Relaxed structures from a DFT study of N on O's site in amorphous InGaZnO4 (cooled at 3 K/ps)

They can include metastable forms and reference structures, such as a clean host or a free molecule. Learned potentials proposed many of the starting structures, and made any amorphous part.

A periodic cell (Ga24In24NO95Zn24, charge -1), relaxed in HSE06:
168
Lattice="12.9457 0 0 0 12.9457 0 0 0 12.9457" pbc="T T T"
O 2.918 2.965 0.018
Zn 3.457 4.848 0.119
Zn 3.357 7.897 0.124
In 11.18 8.331 0.079
O 5.561 1.169 0.168
O 2.266 6.284 0.195
Zn 1.035 2.432 0.273
O 5.239 7.794 0.332
O 8.263 12.865 0.268
O 12.426 6.587 0.486
Ga 4.673 12.459 0.639
O 9.505 7.392 0.741
O 5.194 4.317 0.813
In 2.331 10.444 0.798
Ga 11.903 4.783 0.912
Ga 9.842 0.573 0.985
Zn 12.411 11.452 0.987
Zn 7.236 1.639 1.297
O 12.29 9.509 1.337
Ga 9.253 3.672 1.386
O 7.678 9.968 1.385
In 6.379 5.888 1.468
O 4.401 10.769 1.548
In 4.329 2.452 1.573
Zn 5.826 9.288 1.591
O 10.954 12.367 1.829
Ga 8.652 8.496 1.893
O 2.407 8.574 1.948
O 3.81 0.468 2.05
In 1.129 6.772 1.959
O 1.229 11.667 2.016
O 0.875 1.935 2.097
O 9.124 1.843 2.23
O 7.945 4.667 2.177
O 0.445 4.846 2.242
O 10.828 4.154 2.302
O 7.103 7.63 2.358
Zn 1.968 0.477 2.576
O 6.092 2.147 2.777
Ga 1.213 3.427 3.079
O 3.11 3.489 3.096
Ga 11.869 9.174 3.062
O 2.933 6.267 3.189
O 9.955 9.043 3.18
O 12.766 7.624 3.393
Ga 3.273 8.059 3.513
O 4.92 8.854 3.533
O 5.659 5.655 3.564
Zn 4.541 10.863 3.569
Zn 11.069 12.125 3.685
Ga 3.963 4.928 3.909
Zn 1.117 11.302 3.975
Ga 5.884 0.913 4.076
Zn 11.351 4.329 4.147
O 12.27 10.634 4.086
O 5.953 12.034 4.11
Zn 9.283 1.717 4.235
In 7.675 4.681 4.18
In 6.5 7.63 4.374
O 1.356 0.275 4.584
O 0.1 3.326 4.58
O 8.421 6.594 4.588
O 2.948 10.983 4.749
Ga 9.325 9.629 4.82
O 9.464 3.561 4.93
O 9.492 11.483 4.947
O 11.054 0.697 5.015
O 2.295 8.092 5.03
O 7.515 9.447 5.045
O 7.552 1.057 5.075
O 4.406 1.358 5.09
O 11.396 5.937 5.341
In 0.359 7.119 5.293
Zn 7.434 11.837 5.342
In 0.105 1.589 5.617
O 3.975 4.469 5.708
Ga 9.783 6.746 5.773
O 6.739 4.136 5.859
In 3.05 12.858 5.9
O 10.075 8.556 6.108
Ga 3.954 2.726 6.27
Ga 10.402 12.41 6.332
O 6.03 7.371 6.368
In 2.14 9.653 6.356
Zn 6.963 2.296 6.463
O 0.275 8.73 6.586
O 0.872 5.731 6.737
O 2.343 1.933 6.764
Ga 9.44 3.839 6.797
In 5.493 5.446 7.001
In 7.092 9.14 7.102
O 11.499 11.192 7.119
O 9.241 5.643 7.179
O 7.623 11.337 7.192
O 1.792 11.549 7.159
O 11.199 3.564 7.272
Zn 11.983 5.329 7.304
O 5.311 2.487 7.575
In 11.519 9.113 7.649
O 4.32 12.737 7.645
O 9.896 0.533 7.706
O 12.851 1.078 7.667
O 8.296 2.797 7.796
O 3.039 8.529 7.853
In 1.998 6.689 8.073
Zn 6.024 11.809 8.145
O 11.502 7.04 8.21
O 5.557 9.916 8.179
Zn 11.136 1.956 8.334
O 3.854 5.707 8.295
In 0.024 11.929 8.389
O 6.641 5.165 8.733
O 8.025 8.2 8.658
Zn 3.046 11.739 8.701
In 1.64 1.795 8.752
In 8.422 6.182 9.024
Ga 5.014 1.461 9.09
Ga 4.374 8.918 9.055
Ga 7.342 3.504 9.22
O 0.29 10.036 9.336
O 10.454 9.453 9.422
In 9.352 12.484 9.405
O 1.588 12.712 9.644
O 3.416 1.777 9.814
O 5.755 12.858 9.842
O 1.306 3.477 9.899
Ga 11.292 7.076 10.001
O 3.521 10.332 9.955
O 11.415 12.375 10.01
Ga 3.87 6.15 10.086
N 2.147 7.069 10.139
Ga 8.735 9.168 10.081
O 11.366 2.55 10.197
O 8.69 4.323 10.196
O 6.185 2.593 10.341
O 5.056 7.637 10.276
Zn 1.764 9.121 10.311
O 8.301 11.031 10.324
O 12.268 5.552 10.445
O 8.619 1.148 10.473
O 9.549 7.032 10.607
Ga 12.643 3.781 10.721
In 11.768 10.392 10.848
Zn 3.032 3.193 11.004
Zn 4.683 11.425 10.993
O 4.256 4.775 11.199
O 12.237 8.172 11.201
Zn 11.836 0.842 11.315
In 9.54 2.852 11.425
In 6.893 0.694 11.526
O 7.553 8.864 11.52
Ga 1.557 12.58 11.519
In 0.767 6.566 11.649
Ga 6.267 7.616 11.724
O 0.717 1.2 11.795
Zn 6.223 4 11.982
O 2.185 9.116 12.219
O 0.273 11.373 12.153
O 7.017 5.963 12.258
Zn 9.019 6.049 12.264
O 10.217 10.093 12.261
O 5.994 11.644 12.328
O 3.164 12.09 12.337
O 12.929 3.93 12.541
In 8.111 10.81 12.501
O 10.686 1.553 12.675
O 10.121 4.514 12.823
O 7.886 2.951 12.867
